Relaxed point defects in Ba2As2S5 (Pca21)

Each is one defect in a periodic cell, named by the atoms that it adds and removes. Nearby atoms may have rearranged, and its site needn't be the most stable one. Unless it was free, the lattice is the bulk crystal's, which may come from another functional.

One S vacancy (As16Ba16S39, charge +2), loosely relaxed in r2SCAN+rVV10:
71
Lattice="0 9.2544 0 0 0 11.9259 17.2683 0 0" pbc="T T T"
Ba 1.167 0.129 0.067
Ba 9.965 4.549 0.124
Ba 1.151 4.617 0.205
As 4.147 2.594 0.961
S 4.305 4.813 0.985
As 12.773 6.685 1.024
S 13.16 4.55 1.214
S 13.604 0.487 1.431
S 4.932 8.786 1.371
As 14.96 7.905 1.834
As 6.516 1.344 1.951
S 10.67 2.202 2.138
S 2.265 2.257 2.124
S 10.926 7.05 2.158
S 1.893 7.065 2.153
As 6.336 7.158 2.317
As 15.053 2.085 2.458
S 7.95 8.8 2.681
S 16.628 0.47 2.775
S 8.525 4.765 3.079
As 8.749 2.575 3.234
S 17.143 4.554 3.206
As 0.043 6.707 3.316
Ba 3.115 4.657 4.137
Ba 11.704 0.104 4.245
Ba 11.659 4.606 4.172
Ba 3.089 9.203 4.172
S 5.478 6.991 4.388
S 14.149 2.257 4.49
S 5.233 2.29 4.825
S 13.886 6.949 4.834
S 9.489 2.308 5.345
S 1.093 6.859 5.682
S 1.286 1.956 5.933
S 9.912 7.282 5.945
Ba 7.376 9.224 5.931
Ba 15.988 9.224 5.959
Ba 7.38 4.704 6.072
Ba 15.928 4.572 6.165
As 4.503 2.535 6.957
As 13.117 6.725 6.966
S 12.791 4.555 7.159
S 4.217 4.696 7.174
S 3.67 8.733 7.349
S 12.296 0.502 7.388
As 2.039 7.184 7.798
As 2.23 1.355 7.855
As 10.827 7.941 7.887
S 6.401 2.148 8.039
S 15.281 2.207 8.107
S 6.594 7.013 8.141
S 15 7.059 8.102
As 10.869 2.112 8.363
S 9.287 0.44 8.692
S 0.705 8.757 8.685
S 8.799 4.471 9.047
S 0.136 4.763 9.128
As 8.55 6.67 9.216
As 17.177 2.562 9.251
Ba 14.155 0.119 10.149
Ba 5.777 4.503 10.096
Ba 14.222 4.615 10.101
Ba 5.735 9.201 10.203
S 11.755 2.269 10.415
S 3.402 2.21 10.774
S 12.068 6.964 10.829
S 16.31 2.322 11.347
S 7.778 6.893 11.334
S 15.957 7.305 11.847
S 7.422 2.002 11.924
Ba 9.941 9.219 11.923

One S vacancy (As16Ba16S39, charge -2), loosely relaxed in r2SCAN+rVV10:
71
Lattice="0 9.2544 0 0 0 11.9259 17.2683 0 0" pbc="T T T"
Ba 9.768 0.026 0.019
Ba 1.208 9.233 0.033
Ba 9.844 4.498 0.073
S 15.997 7.253 0.069
Ba 1.237 4.776 0.231
As 4.21 2.492 0.62
S 4.439 4.685 0.937
As 12.791 6.703 1.025
S 13.097 4.532 1.178
S 4.979 8.784 1.437
S 13.642 0.458 1.489
As 6.231 1.541 1.813
S 2.386 2.169 1.915
As 15.056 7.88 2.003
S 10.714 2.192 2.112
S 10.915 7.062 2.111
S 2.056 7.089 2.222
As 6.483 7.215 2.413
As 15.066 2.062 2.485
S 16.637 0.41 2.832
S 8.145 8.63 2.834
S 8.596 4.761 3.084
As 8.742 2.53 3.222
S 0.019 4.433 3.214
As 0.165 6.657 3.364
Ba 3.218 4.587 4.028
S 5.567 2.282 4.093
Ba 11.644 4.595 4.121
Ba 3.176 0.053 4.247
Ba 11.676 0.096 4.225
S 14.169 2.23 4.532
S 5.494 7.012 4.45
S 13.876 6.947 4.854
S 9.567 2.346 5.362
S 0.975 6.906 5.443
Ba 7.337 0.083 5.842
S 9.889 7.313 5.948
Ba 7.266 4.661 5.983
Ba 16.071 9.196 6.091
S 1.271 2.025 6.162
Ba 16.036 4.537 6.178
As 4.314 2.579 6.81
As 13.072 6.681 6.967
S 12.791 4.503 7.122
S 4.095 4.772 7.11
S 12.316 0.466 7.402
S 3.541 8.846 7.531
As 10.791 7.926 7.9
S 6.199 2.175 7.98
S 6.592 7.082 8.017
As 2.438 1.529 8.051
S 14.939 7.012 8.111
S 15.199 2.193 8.175
As 10.893 2.076 8.355
As 2.053 7.208 8.514
S 9.282 0.44 8.658
S 8.755 4.518 8.915
S 0.375 8.593 8.964
As 8.506 6.699 9.118
S 0.054 4.75 9.197
As 17.108 2.523 9.35
Ba 5.662 4.631 9.963
Ba 14.203 4.585 10.117
Ba 14.228 0.058 10.229
Ba 5.633 9.174 10.176
S 11.76 2.225 10.424
S 3.105 7.035 10.499
S 12.042 6.979 10.824
S 7.732 6.906 11.247
S 7.406 2.194 11.534
S 16.285 2.354 11.472

One S vacancy (As16Ba16S39, charge +1, atomic moments summing to 0.6 μB), loosely relaxed in r2SCAN+rVV10:
71
Lattice="0 9.2544 0 0 0 11.9259 17.2683 0 0" pbc="T T T"
Ba 1.195 0.115 0.071
Ba 9.971 4.561 0.12
Ba 1.096 4.653 0.254
As 4.128 2.606 0.978
S 4.28 4.82 0.998
As 12.798 6.701 0.99
S 13.127 4.534 1.167
S 13.58 0.481 1.427
S 4.915 8.787 1.371
As 6.478 1.344 1.932
As 15.116 7.881 1.858
S 10.653 2.198 2.128
S 2.257 2.253 2.144
S 10.93 7.037 2.136
S 1.858 7.076 2.179
As 6.328 7.159 2.322
As 14.988 2.077 2.409
S 16.597 0.438 2.724
S 7.937 8.8 2.673
S 8.533 4.768 3.079
As 8.737 2.573 3.233
S 17.091 4.502 3.186
As 17.212 6.689 3.282
Ba 11.684 4.598 4.14
Ba 11.73 0.096 4.214
Ba 3.035 4.68 4.17
Ba 3.07 9.175 4.222
S 5.478 6.988 4.393
S 14.155 2.242 4.479
S 5.238 2.306 4.804
S 13.905 6.957 4.824
S 9.503 2.31 5.338
S 1.29 1.971 5.944
S 1.206 6.921 5.874
S 9.912 7.285 5.918
Ba 7.371 9.237 5.921
Ba 16.059 9.198 5.965
Ba 7.371 4.697 6.06
Ba 15.995 4.586 6.157
As 4.508 2.532 6.942
As 13.134 6.729 6.951
S 12.812 4.56 7.131
S 4.234 4.698 7.168
S 12.292 0.501 7.374
S 3.719 8.783 7.418
As 2.22 1.342 7.887
As 2.138 7.157 7.945
As 10.836 7.933 7.859
S 6.415 2.162 8.032
S 15.276 2.201 8.096
S 6.601 7.015 8.129
S 15.007 7.069 8.1
As 10.857 2.105 8.345
S 9.289 0.427 8.684
S 0.749 8.796 8.741
S 8.785 4.47 9.05
S 0.126 4.756 9.149
As 8.55 6.67 9.215
As 17.166 2.556 9.256
Ba 5.751 4.507 10.092
Ba 14.211 4.618 10.08
Ba 14.142 0.113 10.158
Ba 5.714 9.207 10.185
S 11.742 2.27 10.395
S 3.398 2.219 10.789
S 12.027 6.949 10.785
S 16.297 2.313 11.347
S 7.761 6.897 11.327
S 15.995 7.319 11.801
S 7.405 1.999 11.912
Ba 9.942 9.21 11.921

One S vacancy (As16Ba16S39, charge -1, atomic moments summing to 0.6 μB), loosely relaxed in r2SCAN+rVV10:
71
Lattice="0 9.2544 0 0 0 11.9259 17.2683 0 0" pbc="T T T"
S 15.969 7.253 0.018
Ba 9.886 4.551 0.147
Ba 9.823 9.251 0.055
Ba 1.215 4.735 0.179
As 4.102 2.47 0.582
S 4.403 4.641 0.97
As 12.784 6.704 1.023
S 13.094 4.535 1.19
S 5.014 8.775 1.395
S 13.605 0.466 1.457
As 6.133 1.533 1.724
S 2.342 2.13 1.931
As 15.031 7.898 1.962
S 10.915 7.057 2.138
S 10.637 2.21 2.158
S 2.029 7.045 2.152
As 15.044 2.072 2.438
As 6.537 7.197 2.434
S 16.613 0.413 2.763
S 8.099 8.719 2.845
S 8.577 4.791 3.139
S 17.228 4.444 3.154
As 8.694 2.558 3.303
As 0.131 6.659 3.312
Ba 3.136 4.58 4.035
Ba 11.669 0.108 4.24
Ba 11.655 4.608 4.158
Ba 3.146 9.199 4.187
S 5.531 6.995 4.449
S 14.162 2.239 4.492
S 5.391 2.308 4.606
S 13.876 6.973 4.854
S 9.568 2.366 5.413
S 0.971 6.897 5.388
Ba 7.36 0.065 5.922
S 1.339 2.023 5.927
S 9.911 7.308 5.978
Ba 16.09 9.215 6.016
Ba 16.011 4.558 6.127
Ba 7.328 4.696 6.061
As 4.462 2.589 6.847
As 13.106 6.717 6.978
S 12.81 4.541 7.147
S 4.153 4.764 7.095
S 12.314 0.506 7.407
S 3.639 8.782 7.391
As 2.346 1.391 7.854
As 10.835 7.948 7.915
S 6.27 2.196 8.095
S 15.266 2.196 8.129
S 6.646 7.065 8.078
S 14.982 7.05 8.108
As 10.879 2.105 8.381
As 2.111 7.163 8.427
S 9.295 0.451 8.709
S 0.534 8.684 8.83
S 8.742 4.487 9.048
S 0.064 4.768 9.142
As 8.559 6.687 9.204
As 17.172 2.547 9.29
Ba 5.619 4.665 10.023
Ba 14.221 4.605 10.113
Ba 14.204 0.093 10.197
Ba 5.567 9.137 10.156
S 11.753 2.258 10.446
S 3.113 7.004 10.442
S 12.033 6.975 10.825
S 7.725 6.921 11.302
S 16.321 2.334 11.396
S 7.307 2.068 11.744
Ba 1.194 9.218 11.915

One Ba vacancy (As16Ba15S40, charge -2), loosely relaxed in r2SCAN+rVV10:
71
Lattice="0 9.2544 0 0 0 11.9259 17.2683 0 0" pbc="T T T"
Ba 9.877 9.221 0.001
Ba 1.358 0.028 0.13
Ba 9.921 4.554 0.131
Ba 1.318 4.698 0.173
As 4.124 2.549 1.024
As 12.801 6.723 0.988
S 13.081 4.538 1.157
S 4.538 4.709 1.151
S 13.577 0.466 1.431
S 4.981 8.721 1.36
As 6.328 1.279 1.855
As 15.148 7.934 1.963
S 10.653 2.19 2.13
S 10.913 7.048 2.116
S 2.293 2.268 2.168
S 2.02 7.025 2.215
As 14.975 2.099 2.387
As 6.443 7.123 2.381
S 16.58 0.467 2.731
S 7.996 8.805 2.711
S 17.059 4.478 3.061
S 8.599 4.766 3.116
As 8.727 2.553 3.266
As 0.115 6.671 3.287
Ba 11.674 4.6 4.135
Ba 11.689 0.092 4.214
Ba 3.037 4.708 4.161
S 5.578 6.921 4.399
S 14.12 2.227 4.464
S 5.31 2.429 4.792
S 13.865 6.973 4.838
S 9.545 2.307 5.37
S 0.809 6.789 5.417
Ba 7.226 0.026 5.858
S 9.877 7.324 5.932
S 1.245 2.06 5.955
Ba 16.151 9.21 5.963
Ba 15.986 4.49 6.085
Ba 7.339 4.683 6.06
As 4.505 2.563 6.876
As 13.117 6.736 6.965
S 12.79 4.563 7.145
S 4.176 4.729 7.164
S 3.651 8.789 7.308
S 12.301 0.496 7.39
As 2.242 1.372 7.815
As 10.808 7.942 7.873
S 6.356 2.185 8.066
S 15.238 2.172 8.129
S 6.634 7.039 8.078
S 14.995 7.061 8.095
As 2.27 7.219 8.33
As 10.865 2.094 8.356
S 9.28 0.445 8.678
S 0.703 8.863 8.739
S 8.748 4.47 9.062
S 0.054 4.77 9.12
As 8.544 6.673 9.202
As 17.169 2.561 9.252
Ba 5.601 4.613 10.082
Ba 14.244 4.603 10.103
Ba 5.538 9.149 10.136
Ba 14.216 0.088 10.206
S 11.748 2.253 10.416
S 3.145 6.991 10.401
S 3.41 2.275 10.798
S 12.018 6.953 10.78
S 7.753 6.912 11.302
S 16.363 2.314 11.365
S 7.338 1.95 11.865
S 16.036 7.318 11.924

One Ba vacancy (As16Ba15S40, charge -1, atomic moments summing to 0.7 μB), loosely relaxed in r2SCAN+rVV10:
71
Lattice="0 9.2544 0 0 0 11.9259 17.2683 0 0" pbc="T T T"
Ba 1.345 0.046 0.117
Ba 9.927 4.552 0.119
Ba 1.297 4.712 0.12
As 12.793 6.701 1.01
As 4.082 2.621 1.05
S 13.085 4.525 1.174
S 4.51 4.767 1.176
S 13.596 0.425 1.45
S 4.953 8.726 1.36
As 6.366 1.255 1.862
As 15.131 7.909 1.925
S 10.634 2.176 2.116
S 10.906 7.054 2.131
S 2.29 2.285 2.233
S 2.019 7.02 2.194
As 15.005 2.068 2.402
As 6.398 7.114 2.361
S 16.602 0.438 2.733
S 7.952 8.834 2.675
S 17.107 4.429 3.037
S 8.582 4.775 3.097
As 8.715 2.569 3.25
As 0.161 6.605 3.311
Ba 11.664 4.597 4.144
Ba 11.695 0.094 4.226
Ba 3.072 4.732 4.207
S 5.571 6.935 4.388
S 14.136 2.22 4.465
S 5.319 2.444 4.796
S 13.875 6.962 4.83
S 9.517 2.307 5.351
S 0.82 6.771 5.428
Ba 7.222 0.027 5.879
S 9.875 7.325 5.93
S 1.254 2.066 5.969
Ba 16.144 9.216 5.971
Ba 15.966 4.482 6.101
Ba 7.347 4.698 6.067
As 4.509 2.569 6.881
As 13.118 6.735 6.958
S 12.788 4.562 7.144
S 4.18 4.732 7.184
S 3.653 8.778 7.298
S 12.302 0.497 7.391
As 2.262 1.369 7.812
As 10.807 7.945 7.871
S 6.352 2.188 8.077
S 15.239 2.17 8.132
S 6.632 7.041 8.081
S 14.997 7.059 8.091
As 2.266 7.225 8.327
As 10.869 2.099 8.352
S 9.279 0.45 8.664
S 0.711 8.874 8.733
S 8.747 4.472 9.061
S 0.054 4.768 9.098
As 17.171 2.559 9.248
As 8.545 6.675 9.2
Ba 5.616 4.629 10.075
Ba 14.244 4.599 10.097
Ba 5.536 9.142 10.128
Ba 14.218 0.091 10.192
S 11.75 2.251 10.414
S 3.136 6.995 10.398
S 3.405 2.309 10.83
S 12.041 6.95 10.803
S 7.75 6.912 11.302
S 16.368 2.322 11.367
S 7.331 1.943 11.871
S 16.033 7.311 11.893
Ba 9.884 9.215 11.899

One As vacancy (As15Ba16S40, charge -3), loosely relaxed in r2SCAN+rVV10:
71
Lattice="0 9.2544 0 0 0 11.9259 17.2683 0 0" pbc="T T T"
S 16.044 7.374 0.014
Ba 9.818 0.046 0.056
Ba 1.502 0.121 0.054
Ba 9.909 4.638 0.144
Ba 1.629 4.416 0.158
As 12.804 6.792 0.985
S 13.08 4.605 1.175
S 4.774 5.029 1.366
S 4.877 8.668 1.362
S 13.588 0.539 1.467
As 6.426 1.126 1.955
As 15.17 7.95 1.976
S 2.549 2.164 2.052
S 10.617 2.334 2.147
S 1.989 6.968 2.097
S 10.916 7.113 2.123
As 6.028 6.705 2.161
As 15.026 2.11 2.411
S 16.616 0.439 2.746
S 8.051 8.996 2.716
S 17.135 4.449 3.033
S 8.598 4.948 3.194
As 0.083 6.634 3.181
As 8.667 2.708 3.254
Ba 3.02 4.479 4.042
Ba 2.981 9.244 4.111
Ba 11.629 0.179 4.203
Ba 11.647 4.677 4.167
S 5.364 6.873 4.35
S 14.136 2.284 4.471
S 5.206 2.234 4.9
S 13.851 7.022 4.857
S 0.822 6.916 5.299
S 9.474 2.371 5.369
Ba 7.288 9.209 5.849
S 1.182 2.074 5.863
S 9.909 7.31 5.94
Ba 16.064 0.012 5.998
Ba 16.069 4.515 6.077
Ba 7.235 4.686 6.075
As 4.473 2.512 7.032
As 13.134 6.742 6.989
S 12.856 4.563 7.149
S 4.174 4.677 7.155
S 12.309 0.495 7.4
S 3.668 8.738 7.378
As 10.803 7.938 7.902
As 2.227 1.367 7.98
S 6.404 2.148 8.073
S 15.241 2.212 8.144
S 6.602 7.03 8.105
S 15.017 7.082 8.113
As 2.245 7.144 8.349
As 10.881 2.106 8.36
S 9.296 0.454 8.687
S 0.66 8.747 8.785
S 8.71 4.469 9.084
S 0.11 4.757 9.127
As 17.199 2.556 9.243
As 8.512 6.676 9.212
Ba 14.311 4.647 10.142
Ba 14.232 0.117 10.238
Ba 5.552 4.481 10.218
Ba 5.468 9.177 10.172
S 3.274 2.178 10.306
S 11.757 2.286 10.421
S 3.169 6.907 10.385
S 12.004 6.996 10.776
S 7.752 6.945 11.315
S 16.41 2.315 11.354
S 7.268 1.937 11.913

One As vacancy (As15Ba16S40, charge -2, atomic moments summing to 0.6 μB), loosely relaxed in r2SCAN+rVV10:
71
Lattice="0 9.2544 0 0 0 11.9259 17.2683 0 0" pbc="T T T"
Ba 1.403 0.049 0.014
Ba 9.828 0.039 0.054
Ba 1.539 4.505 0.114
Ba 9.916 4.633 0.141
As 12.802 6.774 1.003
S 13.097 4.595 1.184
S 4.751 5.029 1.371
S 4.86 8.688 1.383
S 13.602 0.533 1.456
As 15.132 7.952 1.943
As 6.47 1.128 1.98
S 2.515 2.188 1.967
S 10.618 2.332 2.145
S 1.994 6.973 2.102
S 10.917 7.105 2.131
As 6 6.713 2.165
As 15.047 2.114 2.408
S 16.637 0.442 2.739
S 8.061 8.968 2.716
S 17.2 4.408 3.057
As 8.669 2.71 3.247
S 8.578 4.943 3.181
As 0.092 6.615 3.197
Ba 3.064 4.539 4.069
Ba 3.027 9.191 4.126
Ba 11.627 0.177 4.203
Ba 11.642 4.672 4.168
S 5.363 6.872 4.364
S 14.155 2.279 4.463
S 13.862 7.019 4.848
S 5.203 2.239 4.892
S 0.859 6.907 5.307
S 9.465 2.373 5.362
S 1.268 2.024 5.905
S 9.907 7.307 5.945
Ba 7.313 9.218 5.863
Ba 16.058 0.003 5.982
Ba 16.045 4.534 6.084
Ba 7.258 4.69 6.087
As 4.478 2.514 7.022
As 13.136 6.752 6.981
S 12.855 4.573 7.145
S 4.171 4.675 7.17
S 12.302 0.503 7.392
S 3.665 8.763 7.391
As 10.806 7.948 7.9
As 2.248 1.358 7.983
S 6.386 2.147 8.089
S 15.252 2.214 8.118
S 6.589 7.033 8.11
S 15.025 7.085 8.104
As 2.247 7.142 8.346
As 10.874 2.116 8.355
S 9.294 0.457 8.683
S 0.686 8.79 8.747
S 8.697 4.471 9.087
S 0.109 4.766 9.106
As 17.194 2.563 9.232
As 8.504 6.679 9.217
Ba 14.287 4.645 10.13
Ba 14.214 0.129 10.21
Ba 5.566 4.491 10.23
Ba 5.487 9.163 10.198
S 3.22 2.157 10.425
S 11.751 2.29 10.415
S 3.156 6.91 10.382
S 12.022 6.999 10.797
S 16.4 2.323 11.338
S 7.738 6.94 11.323
S 7.272 1.931 11.925
S 16.019 7.347 11.916

One interstitial S atom (As16Ba16S41, charge -2), loosely relaxed in r2SCAN+rVV10:
73
Lattice="0 9.2544 0 0 0 11.9259 17.2683 0 0" pbc="T T T"
Ba 1.345 4.637 0.108
Ba 9.826 9.21 0.075
Ba 9.874 4.53 0.174
As 4.25 2.634 0.755
As 12.779 6.685 0.992
S 13.053 4.503 1.164
S 4.579 4.787 1.179
S 13.534 0.454 1.414
S 5.03 8.823 1.47
As 6.185 1.528 1.848
As 15.095 7.913 1.939
S 2.426 2.201 1.982
S 10.897 7.013 2.117
S 2.06 7.088 2.089
S 10.592 2.194 2.18
As 14.92 2.081 2.363
As 6.54 7.218 2.515
S 16.533 0.438 2.686
S 8.156 8.684 2.935
S 17.143 4.573 2.96
S 8.536 4.775 3.181
As 0.114 6.751 3.155
As 8.679 2.547 3.357
Ba 11.615 4.586 4.145
Ba 3.067 4.689 4.068
Ba 11.576 0.057 4.227
Ba 3.045 9.225 4.234
S 14.012 2.229 4.408
S 5.512 7.031 4.517
S 13.763 6.953 4.832
S 5.195 2.313 4.868
S 0.694 1.97 5.069
S 0.815 7.009 5.275
S 9.564 2.353 5.46
Ba 15.916 4.527 5.947
Ba 7.332 0.049 5.975
S 9.857 7.276 6.012
Ba 15.868 9.185 5.965
Ba 7.33 4.689 6.138
S 1.452 3.398 6.362
As 4.417 2.555 7.012
As 13.047 6.681 6.979
S 12.713 4.519 7.148
S 4.316 4.764 7.174
S 12.283 0.47 7.393
S 3.675 8.625 7.475
As 10.806 7.912 7.936
As 2.08 1.174 8.032
S 6.35 2.172 8.099
S 15.197 2.211 8.062
S 14.929 7.008 8.095
S 6.655 7.062 8.163
As 10.863 2.077 8.392
As 2.229 7.027 8.368
S 9.284 0.434 8.741
S 0.566 8.597 8.799
S 8.744 4.472 9.101
As 17.124 2.586 9.174
S 17.241 4.8 9.185
As 8.55 6.676 9.285
S 3.011 1.909 9.979
Ba 5.596 4.578 10.11
Ba 14.189 4.578 10.106
Ba 14.19 0.077 10.178
Ba 5.509 9.171 10.2
S 3.133 6.887 10.421
S 11.745 2.225 10.452
S 11.992 6.944 10.794
S 16.35 2.272 11.296
S 7.716 6.888 11.377
Ba 1.271 0 11.882
S 7.344 2.018 11.876
S 15.978 7.28 11.905

One interstitial S atom (As16Ba16S41, charge -1, atomic moments summing to 0.6 μB), loosely relaxed in r2SCAN+rVV10:
73
Lattice="0 9.2544 0 0 0 11.9259 17.2683 0 0" pbc="T T T"
Ba 9.867 9.21 0.021
Ba 9.9 4.542 0.143
Ba 1.315 4.662 0.121
As 4.213 2.555 0.898
As 12.755 6.703 0.986
S 4.518 4.712 1.134
S 13.043 4.525 1.165
S 13.524 0.463 1.4
S 4.963 8.768 1.444
As 6.322 1.379 1.885
As 15.071 7.923 1.925
S 2.372 2.199 2.056
S 10.867 7.03 2.115
S 2.05 7.081 2.111
S 10.581 2.2 2.151
As 14.909 2.095 2.356
As 6.426 7.172 2.452
S 16.511 0.442 2.673
S 7.992 8.78 2.809
S 17.122 4.579 2.982
S 8.514 4.785 3.14
As 0.1 6.754 3.18
As 8.67 2.574 3.296
Ba 11.616 4.597 4.14
Ba 3.024 4.675 4.112
Ba 11.608 0.075 4.209
Ba 3.035 9.187 4.26
S 14.008 2.241 4.403
S 5.493 6.997 4.487
S 13.774 6.948 4.824
S 5.174 2.289 4.893
S 0.65 1.911 4.967
S 0.82 6.976 5.308
S 9.511 2.333 5.396
Ba 7.327 0.029 5.979
Ba 15.912 4.519 5.967
S 9.863 7.283 5.965
Ba 15.854 9.174 5.954
Ba 7.339 4.687 6.12
S 1.425 3.22 6.362
As 4.46 2.557 7.045
As 13.061 6.679 6.971
S 12.73 4.516 7.141
S 4.3 4.758 7.174
S 12.294 0.474 7.375
S 3.691 8.71 7.49
As 10.815 7.918 7.895
S 6.391 2.177 8.108
S 15.26 2.202 8.078
S 6.653 7.043 8.142
S 14.941 7.008 8.095
As 2.21 1.294 8.204
As 10.868 2.084 8.366
As 2.237 7.101 8.375
S 9.288 0.438 8.71
S 0.617 8.706 8.787
S 8.748 4.466 9.09
As 17.157 2.605 9.221
S 0.007 4.813 9.171
As 8.557 6.67 9.265
Ba 5.611 4.583 10.096
Ba 14.199 4.586 10.106
Ba 14.201 0.083 10.174
Ba 5.544 9.132 10.197
S 3.164 2.041 10.25
S 11.751 2.235 10.422
S 3.13 6.921 10.428
S 11.99 6.947 10.779
S 16.356 2.3 11.327
S 7.727 6.889 11.361
Ba 1.262 0.004 11.912
S 7.351 1.962 11.892
S 15.974 7.283 11.902

One interstitial Ba atom (As16Ba17S40, charge +2), relaxed in r2SCAN+rVV10:
73
Lattice="0 9.2544 0 0 0 11.9259 17.2683 0 0" pbc="T T T"
Ba 1.234 0.012 0.064
Ba 9.895 4.554 0.085
Ba 1.225 4.644 0.231
As 4.167 2.507 0.797
S 4.512 4.702 0.902
As 12.736 6.707 0.986
S 13.091 4.553 1.192
S 13.619 0.452 1.394
S 4.996 8.774 1.361
As 6.486 1.364 1.828
As 14.998 7.867 1.872
S 2.362 2.213 2.066
S 10.639 2.219 2.061
S 10.851 7.055 2.083
S 2.006 7.001 2.172
As 6.45 7.207 2.307
As 15.068 2.018 2.395
S 7.99 8.892 2.645
S 16.6 0.368 2.779
S 8.465 4.766 3.022
As 8.729 2.575 3.184
As 0.17 6.572 3.414
S 0.31 4.344 3.635
Ba 3.565 4.687 3.748
Ba 11.539 4.626 4.052
Ba 3.174 9.142 4.139
Ba 11.602 0.103 4.151
S 14.033 2.195 4.387
S 5.628 7.042 4.397
S 5.352 2.224 4.75
S 13.71 6.969 4.797
S 9.532 2.336 5.292
S 0.942 7.165 5.447
Ba 7.425 0.03 5.919
S 1.211 1.663 5.866
Ba 15.357 4.545 5.938
S 9.875 7.302 5.919
Ba 15.817 9.199 5.951
Ba 7.549 4.751 6.061
As 4.598 2.503 6.855
Ba 1.543 4.53 6.853
S 4.483 4.763 6.936
As 12.962 6.753 6.954
S 12.495 4.599 7.129
S 12.261 0.515 7.333
S 3.69 8.771 7.439
As 2.136 1.219 7.856
As 10.75 7.99 7.882
S 6.428 2.182 8.024
S 15.177 2.236 8.09
S 14.886 6.977 8.052
S 6.622 7.075 8.061
As 10.858 2.126 8.333
As 2.292 7.253 8.517
S 9.252 0.488 8.657
S 0.643 8.84 8.758
S 8.795 4.518 9.027
As 8.528 6.714 9.201
As 17.044 2.581 9.279
S 17.142 4.841 9.288
Ba 5.707 4.62 9.984
Ba 14.144 0.056 10.145
Ba 14.059 4.577 10.1
Ba 5.605 9.175 10.156
S 11.733 2.245 10.392
S 3.148 7.005 10.513
S 3.309 2.29 10.637
S 12.001 6.955 10.778
S 7.726 6.918 11.3
S 16.29 2.275 11.355
S 7.402 1.989 11.807
S 15.969 7.247 11.884
Ba 9.894 9.227 11.869

One interstitial Ba atom (As16Ba17S40, charge +1, atomic moments summing to 0.6 μB), loosely relaxed in r2SCAN+rVV10:
73
Lattice="0 9.2544 0 0 0 11.9259 17.2683 0 0" pbc="T T T"
Ba 1.235 0.005 0.041
Ba 9.887 4.544 0.083
Ba 1.243 4.661 0.217
As 4.175 2.513 0.817
S 4.549 4.697 0.939
As 12.74 6.707 0.996
S 13.086 4.548 1.194
S 5.003 8.77 1.339
S 13.613 0.45 1.408
As 6.475 1.361 1.789
As 15.007 7.87 1.908
S 2.358 2.216 2.063
S 10.647 2.207 2.064
S 10.853 7.053 2.086
S 2.004 7.011 2.18
As 6.47 7.204 2.293
As 15.058 2.019 2.408
S 8.008 8.877 2.643
S 16.594 0.371 2.784
S 8.493 4.764 3.023
As 8.726 2.566 3.184
As 0.168 6.587 3.419
S 0.273 4.358 3.62
Ba 3.528 4.683 3.779
Ba 11.55 4.617 4.057
Ba 11.612 0.095 4.162
Ba 3.204 9.165 4.156
S 14.043 2.183 4.413
S 5.636 7.03 4.37
S 5.452 2.263 4.611
S 13.729 6.962 4.805
S 9.541 2.33 5.292
S 0.971 7.145 5.446
S 1.236 1.701 5.823
Ba 7.392 0.048 5.902
S 9.862 7.312 5.923
Ba 15.38 4.531 5.976
Ba 7.531 4.747 6.046
Ba 15.888 9.191 5.994
As 4.586 2.58 6.742
Ba 1.566 4.516 6.917
S 4.493 4.876 6.911
As 12.958 6.75 6.952
S 12.498 4.59 7.127
S 12.263 0.512 7.341
S 3.688 8.808 7.401
As 2.23 1.238 7.802
As 10.737 7.987 7.889
S 6.378 2.21 7.981
S 15.164 2.211 8.109
S 14.871 6.969 8.057
S 6.646 7.088 8.054
As 10.86 2.116 8.332
S 9.245 0.483 8.65
As 2.149 7.223 8.585
S 0.55 8.723 8.849
S 8.784 4.514 9.022
As 8.536 6.712 9.195
As 17.038 2.559 9.31
S 17.104 4.826 9.309
Ba 5.668 4.64 9.962
Ba 14.064 4.559 10.107
Ba 5.56 9.181 10.106
Ba 14.175 0.041 10.162
S 11.732 2.23 10.394
S 3.139 6.986 10.545
S 3.328 2.311 10.655
S 12.007 6.952 10.786
S 7.726 6.922 11.288
S 16.267 2.275 11.393
S 7.401 1.988 11.755
S 15.967 7.239 11.924
Ba 9.885 9.224 11.868

One interstitial As atom (As17Ba16S40, charge +5), loosely relaxed in r2SCAN+rVV10:
73
Lattice="0 9.2544 0 0 0 11.9259 17.2683 0 0" pbc="T T T"
Ba 1.194 0.039 0.024
Ba 9.979 4.538 0.048
Ba 9.944 9.182 0.016
Ba 1.107 4.816 0.071
S 15.971 7.272 0.051
As 4.08 2.513 0.936
As 12.745 6.689 1.097
S 4.722 4.8 1.171
S 13.073 4.517 1.288
S 13.583 0.477 1.417
S 4.886 8.858 1.436
As 6.445 1.368 1.865
As 6.476 7.313 1.978
As 15.078 7.939 1.99
S 10.673 2.246 2.139
S 2.223 2.332 2.06
S 2.025 6.976 2.152
S 10.826 6.968 2.214
As 14.981 2.09 2.395
S 16.598 0.452 2.748
S 7.915 8.878 2.734
S 8.265 4.761 2.878
As 5.992 4.359 3.05
S 17.028 4.491 2.978
As 8.795 2.443 3.227
As 0.055 6.676 3.219
S 5.598 6.441 4.018
Ba 11.757 0.034 4.229
Ba 11.745 4.578 4.187
Ba 2.831 9.166 4.213
Ba 2.692 4.549 4.291
S 14.094 2.193 4.451
S 5.115 2.065 4.912
S 13.935 6.852 4.99
S 9.549 2.378 5.318
S 0.766 6.873 5.373
S 1.224 2.027 5.935
Ba 15.906 4.397 5.875
Ba 7.418 0.045 6.005
S 9.932 7.245 5.968
Ba 15.972 9.206 6.001
Ba 7.501 4.669 6.251
As 4.508 2.558 7.002
S 4.278 4.741 7.044
As 13.341 6.496 7.114
S 12.748 4.432 7.2
S 12.395 0.369 7.424
S 3.583 8.864 7.383
As 2.257 1.459 7.842
As 10.727 7.868 7.965
S 6.382 2.198 8.118
S 15.139 2.219 8.107
S 6.622 7.078 8.055
As 11.009 2.007 8.322
S 15.355 6.606 8.432
As 2.089 7.321 8.41
S 9.358 0.375 8.635
S 17.003 5.211 8.8
S 0.558 8.999 8.764
S 8.792 4.505 9.063
As 16.931 2.8 9.212
As 8.522 6.691 9.192
Ba 5.639 4.685 9.997
Ba 5.499 9.161 10.141
Ba 14.22 -0.001 10.227
Ba 13.985 4.451 10.276
S 11.746 2.154 10.419
S 3.041 7.034 10.419
S 3.35 2.468 10.777
S 12.018 6.926 10.863
S 16.3 2.441 11.3
S 7.727 6.917 11.306
S 7.359 1.938 11.868
